Relaxed crystal structures

Sc2HfN3 (P-3m1), relaxed in r2SCAN:
{"group": "P-3m1", "cell": {"a": 3.185, "c": 7.808}, "sites": [["Sc", "2d", "1/3", "2/3", 0.3373], ["Hf", "1a", 0, 0, 0], ["N", "1b", 0, 0, 0.5], ["N", "2d", "1/3", "2/3", 0.8372]]}

Sc3TaN4 (P2/c), relaxed in r2SCAN:
{"group": "P2/c", "cell": {"a": 5.465, "b": 6.29, "c": 5.44, "beta": 109.55}, "sites": [["Ta", "2e", 0, 0.1227, 0.25], ["Sc", "2e", 0, 0.6237, 0.25], ["Sc", "2f", 0.5, 0.3743, 0.25], ["Sc", "2f", 0.5, 0.8751, 0.25], ["N", "4g", 0.2429, 0.1221, -0.0011], ["N", "4g", 0.2435, 0.3685, 0.4945]]}

Sc5N4 (R-3m), relaxed in r2SCAN:
{"group": "R-3m", "cell": {"a": 3.203, "c": 39.28}, "sites": [["Sc", "3a", 0, 0, 0], ["Sc", "6c", 0, 0, 0.2045], ["Sc", "6c", 0, 0, 0.3976], ["N", "6c", 0, 0, 0.1008], ["N", "6c", 0, 0, 0.2999]]}

Sc5N4 (I4/m), relaxed in r2SCAN:
{"group": "I4/m", "cell": {"a": 7.159, "c": 4.499}, "sites": [["Sc", "2a", 0, 0, 0], ["Sc", "8h", 0.1872, 0.3903, 0], ["N", "8h", 0.2973, 0.0999, 0]]}

Sc2HfN3 (C2/m), relaxed in r2SCAN:
{"group": "C2/m", "cell": {"a": 5.516, "b": 9.553, "c": 5.515, "beta": 109.45}, "sites": [["Hf", "4g", 0, 0.1668, 0], ["Sc", "2b", 0, 0.5, 0], ["Sc", "2c", 0, 0, 0.5], ["Sc", "4h", 0, 0.3346, 0.5], ["N", "4i", 0.2451, 0, 0.2458], ["N", "8j", 0.2504, 0.3316, 0.2457]]}
